Relaxed structures from a DFT study of interstitial H near the interface of amorphous HfO2 on amorphous InGa3Zn2O8

They can include metastable forms and reference structures, such as a clean host or a free molecule. Learned potentials proposed many of the starting structures, and made any amorphous part.

A periodic cell (Ga60HHf80In20O320Zn40, charge +1), relaxed in HSE06:
521
Lattice="11 11 0 -11 11 0 0 0 25.96" pbc="T T T"
O -4.731 8.392 0.018
Ga 0.842 4.836 0.183
Ga 0.866 15.852 0.19
O 0.627 1.334 0.395
O 0.64 12.334 0.388
Ga 1.811 9.338 0.563
Ga -9.197 9.351 0.559
O 4.526 5.723 0.686
O -6.728 10.982 0.664
O 4.304 10.979 0.658
O 4.496 16.749 0.732
O 0.498 8.07 0.844
O 0.574 19.003 0.78
O -0.729 5.831 0.945
O 3.461 8.442 0.881
O -7.557 8.457 0.918
Zn -6.24 12.872 1.014
Zn 4.754 12.893 0.992
O -0.752 16.835 0.951
In -1.264 2.439 1.105
In -1.244 13.419 1.115
O -3.291 9.945 1.32
O 7.676 9.973 1.288
O 1.832 5.505 1.65
O -3.826 5.849 1.712
Zn -3.708 11.83 1.716
Zn 7.268 11.859 1.694
O 1.815 16.492 1.684
O -3.812 16.849 1.702
Zn -3.934 7.958 1.792
Zn 7.081 7.961 1.791
In -1.215 9.79 1.835
In 9.75 9.835 1.844
O -10.006 10.344 1.938
O 1.048 10.358 1.945
Ga -6.516 9.762 2.094
Ga 4.505 9.772 2.094
Ga -9.612 12.28 2.145
Ga 1.406 12.275 2.142
O 6.21 13.621 2.139
Zn -5.264 15.551 2.108
Zn 5.694 15.583 2.089
O -7.861 13.017 2.192
O 3.152 13.015 2.189
O -4.774 13.593 2.151
Ga 0.518 6.761 2.266
O -1.986 7.764 2.349
Ga 0.494 17.763 2.262
O -1.959 18.814 2.325
O 0.581 3.023 2.395
In 3.477 6.759 2.419
O 0.589 14.006 2.404
O -2.105 3.727 2.549
Ga -2.109 5.614 2.539
O -1.647 11.837 2.48
O 9.321 11.866 2.482
Ga -2.103 16.578 2.525
In 3.446 17.763 2.457
O -2.107 14.698 2.554
Zn 2.615 3.838 2.693
Zn 2.62 14.831 2.711
O 5.221 8.072 2.847
O -5.797 8.068 2.87
O -5.245 11.032 2.984
O 5.769 11.052 2.993
O 1.739 7.84 3.127
O 1.692 18.843 3.149
O 4.23 4.919 3.347
O 4.217 15.912 3.374
O -0.403 5.789 3.547
O -7.692 10.16 3.456
O 3.344 10.155 3.47
O -0.415 16.772 3.545
Zn -3.433 13.825 3.642
Zn 7.542 13.877 3.616
Ga -9.521 9.646 3.731
Ga 1.515 9.641 3.728
Zn -6.974 11.989 3.713
Zn 4.046 12 3.713
Ga 0.162 4.065 3.892
Ga 0.166 15.054 3.894
O -0.703 9.62 3.973
O -0.721 20.648 3.992
O -9.845 11.743 4.076
O 1.174 11.733 4.083
O -2.811 6.039 4.306
O -2.824 17.06 4.266
In -1.954 7.946 4.497
Ga -4.264 10.63 4.461
Ga 6.741 10.646 4.477
In -0.912 11.77 4.507
In 10.075 11.793 4.517
In -1.958 18.958 4.484
O 1.902 4.285 4.551
O 1.894 15.264 4.575
Ga -5.566 7.864 4.716
Ga 5.431 7.871 4.706
O -3.911 8.868 4.677
O 7.085 8.878 4.663
O 3.487 6.908 4.876
O -2.987 11.956 4.927
O 3.458 17.897 4.886
O -0.75 2.958 5.04
O 8.018 11.953 4.958
O -0.752 13.945 5.034
Ga 3.462 5.066 5.146
O -4.414 14.582 5.066
O 6.597 14.563 5.094
Ga 3.454 16.054 5.167
O -7.327 12.937 5.286
O 3.685 12.941 5.29
Ga -3.78 16.197 5.53
Ga -3.786 5.186 5.559
O 1.615 9.288 5.582
O 1.603 20.302 5.588
O -5.112 6.425 5.72
O 5.907 6.442 5.715
O -5.137 11.216 5.967
O 5.872 11.217 5.992
In -9.105 12.222 6.028
In 1.907 12.22 6.023
Ga 2.77 8.022 6.132
Zn -5.942 13.906 6.148
Ga 2.754 19.027 6.13
Zn 5.064 13.897 6.174
O -6.431 8.684 6.338
O 4.579 8.687 6.344
O -1.275 18.894 6.442
O -1.268 7.888 6.45
O -0.201 0.319 6.567
O -0.199 11.3 6.551
Zn 0.024 9.297 6.695
Zn 0.007 20.314 6.695
Ga -0.549 3.389 6.809
O 4.072 4.531 6.819
Ga -3.571 12.085 6.754
Ga 7.44 12.086 6.778
Ga -0.541 14.39 6.798
O 4.069 15.523 6.84
Ga -6.263 10.367 7.113
Ga 4.746 10.364 7.131
O -3.04 16.187 7.242
O 1.055 2.628 7.316
O -0.462 5.135 7.29
O -3.059 5.18 7.278
O 1.046 13.605 7.321
O -0.446 16.134 7.287
Zn -5.338 7.225 7.419
Zn 5.668 7.229 7.415
O -7.974 10.991 7.397
O 3.031 10.988 7.396
O -4.688 13.321 7.545
O -1.913 13.32 7.549
O -1.912 2.319 7.578
Ga -1.88 6.606 7.617
O 6.316 13.314 7.579
Ga -1.865 17.605 7.609
O 2.056 7.422 7.711
O 2.052 18.433 7.719
O 8.302 10.748 7.801
O -2.701 10.752 7.77
O -3.593 7.643 8.221
O 7.406 7.636 8.249
Ga -1.098 11.647 8.171
Ga 9.906 11.64 8.207
Zn 0.93 5.888 8.264
Zn 0.933 16.896 8.273
O -5.221 10.396 8.606
O 5.776 10.383 8.635
In -3.305 14.607 8.636
In -3.308 3.599 8.677
O 0.429 9.785 8.664
O 0.416 20.806 8.672
Ga 4.219 4.67 8.752
Ga -3.552 9.407 8.844
Ga 4.212 15.667 8.773
O 4.55 6.646 8.885
O -6.452 6.652 8.894
Ga 7.457 9.404 8.878
Ga -8.793 10.34 8.919
Ga 2.213 10.324 8.912
Zn 1.781 2.655 9.026
Zn 1.791 13.635 9.019
O -0.799 6.888 9.206
Zn -5.536 12.546 9.167
Zn 5.462 12.55 9.199
O -7.225 13.887 9.16
O 3.774 13.88 9.172
O -0.794 17.896 9.201
Ga 2.857 7.38 9.453
O -4.969 15.637 9.54
Ga 2.855 18.395 9.457
O 2.365 5.461 9.592
O -7.538 9.18 9.608
O 3.467 9.166 9.598
O 6.017 15.629 9.578
O 2.375 16.468 9.598
Ga -0.265 8.673 10.006
O -9.04 11.787 9.981
O 1.971 11.769 9.979
O -1.088 11.98 9.997
O 9.895 11.98 10.035
O -3.804 13.04 10.034
Ga -0.263 19.69 10.021
O -2.041 9.307 10.113
O 8.962 9.298 10.144
O 7.183 13.048 10.09
In -4.692 6.638 10.206
In 6.336 6.641 10.188
O -2.134 4.159 10.449
O -2.117 15.165 10.401
O -4.575 8.826 10.471
O 6.447 8.834 10.507
O 1.346 7.82 10.61
O 1.344 18.836 10.615
O 1.062 3.159 10.735
Ga -1.448 5.869 10.672
Ga -6.121 9.899 10.683
Ga 4.881 9.893 10.674
O 1.115 14.144 10.747
Ga -1.439 16.871 10.664
O -6.163 11.721 10.77
O 4.828 11.717 10.794
Ga -2.678 11.938 10.979
Ga 8.312 11.941 11.031
Zn 0.478 11.433 11.102
Zn -10.517 11.461 11.136
O -2.861 6.852 11.165
In -7.678 12.996 11.224
In 3.305 12.997 11.235
O -2.848 17.846 11.193
Ga 1.803 4.793 11.379
Ga 1.836 15.8 11.381
Zn -3.762 14.463 11.483
Zn 7.208 14.484 11.539
O 3.486 4.021 11.704
O -0.026 5.368 11.699
Ga -3.042 8.795 11.657
Ga 7.975 8.791 11.706
O 3.52 15.025 11.713
O -0.008 16.345 11.674
O 5.068 6.706 11.842
O -5.934 6.694 11.882
O 0.11 9.596 11.856
O 0.105 20.615 11.875
In -0.753 3.175 12.04
In -0.73 14.159 12.002
O -3.302 10.68 12.161
O 7.746 10.672 12.231
O -6.429 9.436 12.417
O 4.554 9.41 12.4
Ga 4.682 5.093 12.489
Ga 1.149 8.037 12.502
O -2.633 13.109 12.453
O 8.311 13.117 12.514
Ga 4.702 16.078 12.546
Ga 1.148 19.064 12.509
O -0.091 1.295 12.797
O 2.122 6.334 12.849
O -0.041 12.278 12.774
O -4.806 15.133 12.845
O 2.124 17.346 12.844
O -8.255 11.951 12.914
O 2.78 11.969 12.957
O 6.226 15.159 12.961
Zn -5.3 8.077 13.199
Zn 5.699 8.067 13.183
O 1.228 3.716 13.319
O 1.254 14.715 13.323
O -0.391 7.426 13.44
O 7.616 8.226 13.408
O -3.393 8.258 13.354
O -0.393 18.42 13.416
Zn -0.584 10.415 13.461
Zn 10.358 10.426 13.475
Zn 3.461 10.243 13.629
Zn -7.513 10.278 13.653
O -1.321 4.249 13.809
O -1.31 15.242 13.763
Hf 0.263 5.533 13.88
Hf 0.274 16.536 13.851
Hf -3.612 11.73 14.026
Hf 1.47 1.921 14.097
O 2.117 8.636 14.075
Hf 7.405 11.82 14.092
Hf 1.463 12.924 14.101
O 2.129 19.658 14.074
O 4.351 5.249 14.36
O 4.326 16.258 14.404
Zn -2.078 7.479 14.528
O -5.316 12.948 14.455
Zn -2.094 18.355 14.533
Hf 3.197 6.919 14.715
O -2.047 10.646 14.693
O 5.686 13.053 14.686
Hf 3.192 17.942 14.717
O 8.917 10.686 14.759
Hf -5.201 14.941 14.889
O -6.076 7.968 14.98
O 4.929 7.96 14.963
Hf 5.808 15.049 15.027
O -10.437 10.893 15.07
O 0.576 10.908 15.105
O -4.838 10.627 15.302
O 6.108 10.65 15.267
O -2.627 13.081 15.307
O 8.412 13.142 15.349
O 1.683 5.677 15.383
O 1.673 16.687 15.37
O 3.352 10.564 15.546
O -8.117 13.386 15.505
O 2.881 13.38 15.536
O -3.64 15.982 15.502
O -3.617 5.067 15.616
O -0.882 5.942 15.646
O -7.644 10.639 15.566
O 0.116 13.362 15.632
O -0.906 16.915 15.604
O 0.224 2.33 15.696
Hf -1.793 4.063 15.826
Hf -1.704 14.934 15.763
Hf -9.371 9.524 16.137
Hf -1.123 11.826 16.087
Hf 9.91 11.881 16.119
Hf 4.568 12.047 16.096
Hf -6.356 12.139 16.067
O -3.033 7.914 16.156
Hf 1.605 9.481 16.157
O -3.123 18.707 16.247
Hf 6.125 8.925 16.433
Hf -4.829 8.863 16.455
O 2.721 7.687 16.615
O 2.693 18.691 16.604
O 0.02 8.14 16.721
O -5.784 14.404 16.707
O -0.009 19.134 16.664
O 5.422 14.905 17.006
O -0.02 4.14 17.123
Hf 0.704 6.223 17.092
O 0.016 15.153 17.1
Hf 0.706 17.242 17.07
Hf 1.798 2.998 17.154
Hf 1.792 14.019 17.172
Hf -3.848 16.949 17.398
O -5.516 7.134 17.523
O 5.478 7.171 17.498
O -0.923 10.409 17.523
O 10.182 10.414 17.499
O -5.064 12.09 17.63
O 5.887 12.176 17.614
O -2.448 15.414 17.591
O -2.536 4.263 17.722
Hf -1.792 19.569 17.732
Hf -4.133 5.6 17.802
Hf -1.852 8.485 17.755
O 7.526 9.754 17.806
O -1.51 1.829 17.907
O -3.494 9.672 17.928
O -8.825 10.079 17.912
O 2.154 10.142 17.887
O -7.53 12.876 17.921
O -1.523 12.893 17.855
O 3.462 12.922 17.92
O 2.197 4.83 18.027
O -6.011 9.61 18.041
O 4.971 9.644 17.98
O 2.207 15.832 18.029
Hf -7.303 8.044 18.444
O 1.017 1.739 18.517
Hf 3.706 8.016 18.458
O 0.98 12.773 18.526
O -2.754 6.834 18.682
Hf -5.689 13.775 18.699
O -2.67 17.929 18.669
Hf 5.26 13.833 18.801
Hf -0.954 3.638 18.927
O -0.235 5.772 18.935
Hf -0.979 14.691 18.888
O -4.76 15.781 18.913
O -0.24 16.791 18.912
O 1.675 7.504 18.996
O 1.661 18.508 18.988
Hf -4.59 10.873 19.241
Hf 6.407 10.935 19.218
Hf -0.937 11.48 19.237
Hf 10.098 11.418 19.265
Hf -8.314 11.498 19.311
Hf 2.649 11.513 19.326
H -3.924 15.692 19.414
O 6.088 15.729 19.419
O -0.832 19.506 19.522
O -0.861 8.414 19.56
O 3.845 6.399 19.715
O 3.836 17.435 19.686
O -4.057 13.127 19.785
O 6.897 13.064 19.793
Hf 1.755 5.611 19.925
Hf 1.773 16.626 19.922
O -6.351 11.936 19.991
O 4.603 11.919 19.991
O -7.758 9.403 20.117
O 3.245 9.405 20.088
O -2.622 10.811 20.134
O 8.365 10.781 20.096
O -2.302 15.559 20.147
O -10.189 10.824 20.221
O 0.747 10.794 20.163
O 0.73 3.88 20.317
O -2.148 4.513 20.289
O 0.667 14.923 20.319
O 4.193 14.439 20.445
O -6.592 14.498 20.405
Hf -1.514 17.506 20.434
O -1.112 2.062 20.469
Hf -1.543 6.498 20.454
Hf 0.957 8.774 20.52
O -1.203 13.14 20.486
Hf 1.006 19.791 20.52
O 6.148 9.753 20.944
O -4.848 9.744 20.971
O 2.319 12.648 21.124
O -8.581 12.69 21.091
Hf 4.725 16.319 21.198
Hf 4.634 5.335 21.32
O 0.406 6.797 21.284
O -2.942 7.686 21.33
Hf -3.321 14.164 21.341
Hf 7.558 14.265 21.276
O 0.409 17.821 21.264
O -2.923 18.679 21.294
Hf 0.583 2.265 21.531
Hf 0.519 13.326 21.564
O 2.636 16.586 21.749
O 2.6 5.546 21.779
Hf -2.878 9.624 21.822
Hf 8.12 9.623 21.802
O -4.377 15.886 21.817
Hf -6.628 9.047 21.886
Hf 4.362 9.065 21.858
O -0.724 20.485 21.923
O -4.381 4.913 21.987
O -5.72 7.182 22.021
O 5.296 7.189 22.023
O -0.711 9.467 21.953
Hf -6.74 13.002 21.963
Hf 4.18 13.014 22.004
O 2.284 8.427 22.15
O 2.28 19.44 22.173
O -1.873 16.625 22.388
O -1.875 5.722 22.496
O -6.762 10.979 22.523
O 4.189 10.966 22.518
O -4.731 13.14 22.524
O 6.192 13.15 22.503
O -2.338 2.805 22.912
O -6.773 14.948 22.916
O 4.217 14.974 22.907
Hf -3.755 17.64 22.888
Hf -3.772 6.684 22.958
O -2.269 13.789 23.018
O 0.46 3.441 23.127
Hf 1.604 6.775 23.095
O 0.469 14.497 23.149
Hf 1.624 17.762 23.083
O 0.449 0.913 23.225
O 0.421 11.946 23.243
O -3.815 8.715 23.485
O 7.252 8.655 23.482
O -2.32 10.744 23.504
O 8.673 10.737 23.494
Hf -0.337 21.14 23.74
Hf -1.346 4.344 23.843
Hf -0.33 10.153 23.761
Hf -1.372 15.419 23.929
O 0.333 8.203 23.992
O -6.73 8.934 24.02
O 4.297 8.931 24.005
O -7.839 12.709 24.028
O 3.154 12.709 24.028
O 0.294 19.19 23.954
O 5.805 5.941 24.411
O 3.113 6.35 24.383
Hf 7.086 13.211 24.402
O 3.097 17.366 24.404
O 0.294 5.78 24.509
O -5.22 5.968 24.473
Hf -3.89 13.19 24.455
O 0.309 16.793 24.525
Hf -7.077 10.872 24.566
Hf 3.916 10.861 24.562
Hf 1.266 2.162 24.674
O -4.919 11.304 24.713
O 6.078 11.297 24.671
Hf 1.261 13.193 24.677
O -2.467 17.466 24.652
Hf 4.125 4.461 24.821
O -2.557 6.645 24.751
Hf 4.136 15.492 24.79
O -2.989 3.955 25.011
O -9.081 10.292 24.964
O 1.93 10.277 24.967
Hf 7.49 9.933 25.132
O -3.001 14.926 25.086
Hf -3.501 9.933 25.154
Hf 4.65 7.445 25.32
Hf -0.82 7.347 25.405
Hf -6.378 7.461 25.364
O -5.596 13.989 25.421
O 5.407 14.003 25.401
Hf -0.819 18.361 25.406
O -0.345 3.483 25.523
O 2.31 3.815 25.473
O -1.395 9.411 25.514
O -0.335 14.498 25.548
O 2.326 14.828 25.476
O -1.403 20.399 25.517
Zn -3.788 5.499 25.807
Zn -3.813 16.51 25.795
O 6.326 8.33 25.942
O -2.774 12.286 25.911
O 8.202 12.326 25.887
